Relaxed surfaces of BaKTaPdO6 (R3m)

Miller indices refer to the conventional cell with roughly a = 5.7 Å, c = 43.0 Å. A slab's termination, or an adsorbate's site, needn't be the most stable one. Unless it was free, the lattice is the bulk crystal's, which may come from another functional.

A (10-14) slab (9 Ba, 9 K, 54 O, 9 Pd and 9 Ta atoms), relaxed in r2SCAN+rVV10 with the first 33 atoms held:
90
Lattice="5.679 0 0 0 15.723 0 0 0 29.0523" pbc="T T F"
O 1.297 14.837 12.212
O 4.382 14.837 12.212
O 2.84 4.707 12.37
Ba 0 4.591 12.482
O 0 7.475 12.946
K 2.84 7.496 12.953
O 2.84 10.249 13.494
K 0 10.33 13.457
K 2.84 13.234 13.928
O 0 13.039 14.065
O 1.528 2.942 14.21
O 4.151 2.942 14.21
Pd 2.84 4.449 14.351
Ba 0 0.197 14.499
O 2.84 0.228 14.641
O 1.373 5.766 14.679
O 4.306 5.766 14.679
Ta 0 7.202 14.892
O 1.433 8.511 15.202
O 4.246 8.511 15.202
Ta 2.84 9.989 15.417
Pd 2.84 2.048 15.453
O 1.419 11.274 15.729
O 4.26 11.274 15.729
Ta 0 12.719 15.968
O 1.382 14.037 16.241
O 4.297 14.037 16.241
O 2.84 3.889 16.275
Ba 0 3.824 16.442
Pd 2.84 15.365 16.557
O 1.543 1.165 16.682
O 4.136 1.165 16.682
O 0 6.758 16.84
O 0 2.822 7.961
Ba 2.84 2.615 8.159
K 0 5.511 8.409
O 2.84 5.344 8.497
K 2.84 8.324 8.869
O 0 8.255 9.03
K 0 11.065 9.503
O 2.84 11.124 9.574
O 1.333 0.892 9.721
O 4.346 0.892 9.721
Pd 0 2.392 9.846
O 1.48 3.675 10.243
O 4.199 3.675 10.243
O 0 13.824 10.167
Ba 2.84 13.869 10.178
Ta 2.84 5.196 10.356
O 1.4 6.466 10.703
O 4.279 6.466 10.703
Ta 0 7.954 10.838
Pd 0 15.702 10.932
O 1.434 9.249 11.22
O 4.245 9.249 11.22
Ta 2.84 10.666 11.386
O 0 1.754 11.823
O 1.46 12.002 11.789
O 4.22 12.002 11.789
Ba 2.84 1.821 11.935
Pd 0 13.308 12.079
Ba 2.84 6.584 16.928
K 0 9.461 17.444
O 2.84 9.554 17.485
K 2.84 12.342 17.912
O 0 12.287 18.017
K 0 15.306 18.387
O 2.84 14.959 18.533
O 1.319 5.036 18.722
O 4.36 5.036 18.722
Pd 0 6.534 18.933
Ba 2.84 2.207 19.022
O 0 2.251 19.038
O 1.542 7.809 19.32
O 4.137 7.809 19.32
Ta 2.84 9.272 19.306
O 1.408 10.524 19.815
O 4.271 10.524 19.815
Ta 0 11.98 19.827
Pd 0 4.052 19.939
Ta 2.84 14.673 20.343
O 1.417 13.19 20.351
O 4.262 13.19 20.351
O 1.475 0.187 20.777
O 4.204 0.187 20.777
Ba 2.84 5.692 20.826
O 0 5.862 20.803
Pd 0 1.563 20.976
O 1.292 3.097 21.087
O 4.387 3.097 21.087

A (11-20) slab (12 Ba, 12 K, 72 O, 12 Pd and 12 Ta atoms), relaxed in r2SCAN+rVV10:
120
Lattice="9.8363 0 0 3.2788 14.2903 0 0 0 27.185" pbc="T T F"
O 7.451 5.96 7.995
O 5.729 1.266 8.118
O 7.326 12.876 8.122
O 9.157 3.51 8.165
O 10.648 8.472 8.179
O 3.94 10.846 8.315
K 8.124 8.264 8.991
Ta 8.291 4.866 9.137
K 11.29 10.887 9.123
K 5.084 5.98 9.21
O 3.407 8.116 9.157
O 3.431 1.382 9.344
Ba 8.133 1.426 9.293
O 10.066 5.951 9.267
O 6.435 10.381 9.279
Ba 4.966 13.038 9.324
Pd 8.146 14.231 9.288
Pd 5.031 2.578 9.406
Ba 1.602 3.564 9.41
Ta 11.362 7.41 9.421
Ta 4.664 9.613 9.449
Pd 8.044 11.573 9.422
O 9.561 12.84 9.408
O 6.685 3.665 9.453
O 2.582 5.92 10.626
O 5.769 8.184 10.643
O 7.327 12.889 10.64
O 5.682 1.274 10.662
O 4.135 3.777 10.687
O 9.016 10.387 10.672
O 0.776 1.34 10.787
O 9.087 3.764 10.822
O 7.451 5.986 10.828
O 12.346 12.971 10.797
O 10.756 8.27 10.932
O 4.069 10.4 10.987
Ta 6.59 7.206 12.039
Pd 9.834 0.02 12.102
O 8.345 1.368 12.135
O 1.778 3.659 12.144
Ta 3.318 4.96 12.135
O 4.747 12.957 12.125
Ba 3.287 1.27 12.216
Pd 9.89 2.645 12.197
Ba 6.656 3.644 12.178
O 4.989 5.976 12.196
K 9.851 5.981 12.194
O 8.213 8.273 12.216
K 6.518 10.735 12.184
O 11.328 10.675 12.202
Pd 3.193 11.687 12.199
Ba 9.816 13.049 12.183
K 3.248 8.285 12.272
Ta 9.792 9.486 12.261
O 12.311 13.061 13.422
O 0.798 1.233 13.477
O 4.145 3.658 13.473
O 2.469 5.99 13.524
O 5.699 8.373 13.504
O 8.897 10.682 13.462
O 5.716 1.233 13.708
O 9.063 3.658 13.712
O 7.387 5.99 13.661
O 10.617 8.373 13.681
O 3.979 10.682 13.723
O 7.393 13.061 13.763
K 8.166 8.285 14.913
Ta 4.874 9.486 14.924
Ba 8.205 1.27 14.969
Pd 4.972 2.645 14.988
Ba 1.738 3.644 15.007
O 6.696 3.659 15.041
K 4.933 5.981 14.991
O 9.907 5.976 14.989
O 3.295 8.273 14.969
O 6.41 10.675 14.983
K 11.436 10.735 15.001
Pd 8.111 11.687 14.986
Ba 4.897 13.049 15.002
Pd 4.915 0.02 15.083
O 3.427 1.368 15.05
Ta 8.236 4.96 15.05
Ta 1.672 7.206 15.146
O 9.665 12.957 15.06
O 8.987 10.4 16.198
O 5.837 8.27 16.253
O 5.694 1.34 16.398
O 4.169 3.764 16.363
O 2.533 5.986 16.357
O 7.428 12.971 16.388
O 0.764 1.274 16.523
O 9.053 3.777 16.498
O 10.688 8.184 16.542
O 4.098 10.387 16.513
O 12.245 12.889 16.545
O 7.5 5.92 16.559
O 1.767 3.665 17.732
Ta 9.582 9.613 17.736
O 8.349 1.382 17.841
Pd 9.95 2.578 17.779
Ba 6.52 3.564 17.775
Ta 6.444 7.41 17.764
Pd 3.125 11.573 17.763
O 4.643 12.84 17.777
Ba 3.215 1.426 17.892
O 5.148 5.951 17.918
O 11.354 10.381 17.906
Ba 9.884 13.038 17.861
Pd 13.064 14.231 17.897
Ta 3.372 4.866 18.048
K 10.002 5.98 17.975
O 8.325 8.116 18.028
K 6.371 10.887 18.062
K 3.206 8.264 18.194
O 8.858 10.846 18.87
O 4.238 3.51 19.02
O 5.73 8.472 19.006
O 0.811 1.266 19.067
O 12.244 12.876 19.063
O 2.533 5.96 19.19

A (10-14) slab (9 Ba, 9 K, 54 O, 9 Pd and 9 Ta atoms), relaxed in r2SCAN+rVV10 with the first 30 atoms held:
90
Lattice="5.679 0 0 0 15.723 0 0 0 28.7468" pbc="T T F"
O 0 7.475 12.37
K 2.84 7.496 12.378
O 2.84 10.249 12.918
K 0 10.33 12.881
K 2.84 13.234 13.352
O 0 13.039 13.489
O 1.528 2.942 13.635
O 4.151 2.942 13.635
Pd 2.84 4.449 13.776
Ba 0 0.197 13.923
O 2.84 0.228 14.065
O 1.373 5.766 14.103
O 4.306 5.766 14.103
Ta 0 7.202 14.316
O 1.433 8.511 14.626
O 4.246 8.511 14.626
Ta 2.84 9.989 14.841
Pd 2.84 2.048 14.877
O 1.419 11.274 15.153
O 4.26 11.274 15.153
Ta 0 12.719 15.392
O 2.84 3.889 15.699
O 1.382 14.037 15.665
O 4.297 14.037 15.665
Ba 0 3.824 15.866
Pd 2.84 15.365 15.982
O 1.543 1.165 16.107
O 4.136 1.165 16.107
O 0 6.758 16.264
Ba 2.84 6.643 16.377
K 0 5.648 7.746
O 2.84 5.728 7.903
K 2.84 8.413 8.264
O 0 8.277 8.451
K 0 11.077 8.93
O 2.84 11.172 9.016
O 1.288 0.936 9.185
O 4.391 0.936 9.185
Pd 0 2.444 9.33
O 1.415 3.816 9.518
O 4.264 3.816 9.518
Ta 2.84 5.229 9.641
O 0 13.882 9.607
Ba 2.84 13.895 9.589
O 1.403 6.507 10.165
O 4.276 6.507 10.165
Ta 0 7.958 10.255
Pd 0 0.004 10.368
O 1.427 9.29 10.646
O 4.252 9.29 10.646
Ta 2.84 10.672 10.824
O 0 1.881 11.176
Ba 2.84 1.965 11.216
O 1.46 12.038 11.221
O 4.219 12.038 11.221
Pd 0 13.333 11.514
O 1.305 14.857 11.634
O 4.374 14.857 11.634
Ba 0 4.734 11.832
O 2.84 4.666 11.797
K 0 9.502 16.829
O 2.84 9.597 16.949
K 2.84 12.304 17.33
O 0 12.315 17.444
K 0 15.357 17.788
O 2.84 14.98 17.962
O 1.324 4.993 18.147
O 4.355 4.993 18.147
Pd 0 6.486 18.25
Ba 2.84 2.31 18.419
O 0 2.299 18.504
O 1.438 7.835 18.567
O 4.241 7.835 18.567
Ta 2.84 9.233 18.928
O 1.34 10.524 19.343
O 4.339 10.524 19.343
Ta 0 12.057 19.253
Pd 0 4.074 19.405
O 1.426 13.217 19.789
O 4.253 13.217 19.789
Ta 2.84 14.723 19.768
O 1.468 0.209 20.219
O 4.211 0.209 20.219
Ba 2.84 5.819 20.228
O 0 5.964 20.216
Pd 0 1.588 20.433
O 1.29 3.117 20.553
O 4.389 3.117 20.553
O 2.84 8.517 20.728
Ba 0 8.637 20.731

A (10-11) slab (9 Ba, 9 K, 54 O, 9 Pd and 9 Ta atoms), relaxed in r2SCAN+rVV10 with the first 37 atoms held:
90
Lattice="5.679 0 0 -2.8395 14.384 0 0 0 30.4584" pbc="T T F"
O 0 1.491 12.369
Ba 2.84 1.377 12.508
O 1.406 6.217 12.786
O 4.273 6.217 12.786
K 0 11.103 13.043
O 2.84 10.875 13.113
Ta 0 7.556 13.45
O 2.84 4.042 13.798
Ba 0 3.898 13.869
O -1.42 8.68 14.146
O 1.42 8.68 14.146
Ba 2.84 13.478 14.421
O 0 13.464 14.565
Ta 2.84 9.979 14.822
O 1.528 1.793 14.999
O 4.151 1.793 14.999
O 0 6.495 15.206
K 2.84 6.512 15.22
O -1.457 11.148 15.491
O 1.457 11.148 15.491
Pd 2.84 3.182 15.602
Pd 2.84 0.557 15.903
Pd 0 12.311 16.205
O 1.373 4.332 16.322
O 4.306 4.332 16.322
K 0 9.05 16.579
O 2.84 8.961 16.589
O -1.297 13.72 16.797
O 1.297 13.72 16.797
Ta 0 5.63 16.971
O 2.84 2.052 17.256
Ba 0 1.938 17.395
O 1.433 6.778 17.672
O 4.246 6.778 17.672
K 2.84 11.663 17.929
O 0 11.435 17.999
Ta 2.84 8.117 18.336
O 2.839 5.909 7.533
K 2.84 10.646 8.164
O 0 10.727 8.377
Ta 2.839 7.134 8.838
Ba 2.839 3.453 8.919
O 0 3.656 8.968
O -1.35 8.245 9
O 1.349 8.245 9
O 2.84 12.879 9.647
Ba 0 13.093 9.652
Ta 0 9.602 9.84
O 1.332 1.294 10.092
O 4.347 1.294 10.092
K 0 5.959 10.338
O 2.839 6.047 10.348
Pd 0 2.686 10.646
O -1.417 10.557 10.677
O 1.417 10.557 10.677
Pd 0 0.057 10.959
Pd 2.84 11.788 11.323
O 1.483 3.844 11.376
O 4.196 3.844 11.376
O 0 8.35 11.688
K 2.84 8.538 11.803
O -1.539 13.201 11.873
O 1.539 13.201 11.873
Ta 2.839 5.039 12.157
Ba 2.839 4.402 18.674
O 0.019 4.652 18.751
O -1.426 9.195 19.002
O 1.432 9.196 19.024
Ba -0.032 13.822 19.281
O 2.782 14.088 19.369
O 1.281 2.395 19.893
Ta -0.018 10.418 19.857
O 4.32 2.513 19.979
O 2.867 7.013 20.118
K 0.047 7.1 20.112
O -1.452 11.635 20.431
O 1.405 11.622 20.466
Pd 0.048 3.767 20.624
Pd -0.049 1.144 20.767
Pd 2.807 12.884 20.947
O -0.032 9.389 21.346
O 1.629 4.709 21.395
O -1.567 14.3 21.547
O 4.533 5.06 21.58
O 1.492 14.289 21.577
Ta 2.937 6.01 21.696
K 2.808 9.531 21.835
Ba 2.797 2.062 22.182
O 0.011 2.542 22.175
O 2.775 7.109 23.074

A (10-17) slab (9 Ba, 9 K, 54 O, 9 Pd and 9 Ta atoms), relaxed in r2SCAN+rVV10 with the first 32 atoms held:
90
Lattice="5.679 0 0 -2.8395 18.3277 0 0 0 27.3042" pbc="T T F"
O 1.528 3.64 11.735
O 4.151 3.64 11.735
Ba 0 1.049 12.684
O 2.84 1.114 12.814
K 0 16.632 12.785
K 2.84 13.701 13.036
O 2.84 16.477 12.966
O 0 13.631 13.092
Pd 2.84 3.077 13.158
K 0 10.83 13.24
O 2.84 10.808 13.237
O 0 7.983 13.354
O 2.84 5.062 13.506
Ba 2.84 7.898 13.491
Ba 0 5.04 13.684
O 1.543 2.52 14.565
O 4.136 2.52 14.565
Pd 2.84 1.013 14.816
O -1.457 17.976 14.833
O 1.457 17.976 14.833
Ta 2.84 16.63 14.889
Ta 0 13.849 15.021
O -1.42 15.171 15.01
O 1.42 15.171 15.01
Ta 2.84 11.018 15.192
O -1.406 12.362 15.173
O 1.406 12.362 15.173
Pd 0 8.216 15.339
O -1.467 9.573 15.335
O 1.467 9.573 15.335
O 1.311 6.72 15.569
O 4.368 6.72 15.569
O 1.795 0.312 8.148
K 2.845 13.438 9.034
Ba 0.041 16.271 8.955
O 2.941 16.37 8.966
K -0.001 10.618 9.066
O -0.005 13.499 9.087
Pd 0.254 0.093 9.245
O 2.84 10.61 9.249
K 2.843 7.734 9.303
O 0.002 7.701 9.416
O 2.855 4.816 9.509
O 0.049 1.966 9.625
Ba 0.022 4.803 9.735
Ba 2.887 1.952 9.916
O 1.571 17.864 10.592
O -1.53 17.79 10.739
Pd 2.829 16.3 10.938
Ta -0.009 13.511 10.954
O -1.388 14.932 11.012
O 1.376 14.96 10.969
Ta 2.837 10.737 11.075
O -1.402 12.111 11.136
O 1.417 12.125 11.137
Ta 0 7.944 11.255
O 1.436 9.285 11.306
O 4.238 9.276 11.306
Pd 2.845 5.123 11.457
O 4.323 6.45 11.484
O 1.373 6.459 11.477
Ba 2.831 4.228 16.543
K -0.005 1.398 16.625
O -0.007 4.139 16.696
O 2.843 1.143 16.809
K -0.009 16.767 16.88
Pd -0.015 6.158 17.025
O 2.847 16.752 16.96
O 0.043 13.917 17.142
K 2.812 13.93 17.051
O 3.008 10.99 17.236
Ba -0.03 10.964 17.329
O -0.035 8.131 17.357
Ba 2.746 8.14 17.585
O 1.273 5.506 18.391
O 4.378 5.5 18.386
Ta 2.821 1.316 18.632
Pd -0.013 4.009 18.62
O 1.469 2.657 18.743
O 4.191 2.651 18.742
Ta 2.799 16.908 18.801
Ta -0.097 14.169 19.002
O 1.373 15.559 19.026
O -1.443 18.259 18.958
O 1.411 18.26 19.021
Pd 2.582 11.616 19.145
O -1.534 12.886 19.134
O 1.639 10.05 19.235
O -1.481 15.578 19.237
O 1.131 12.936 19.732
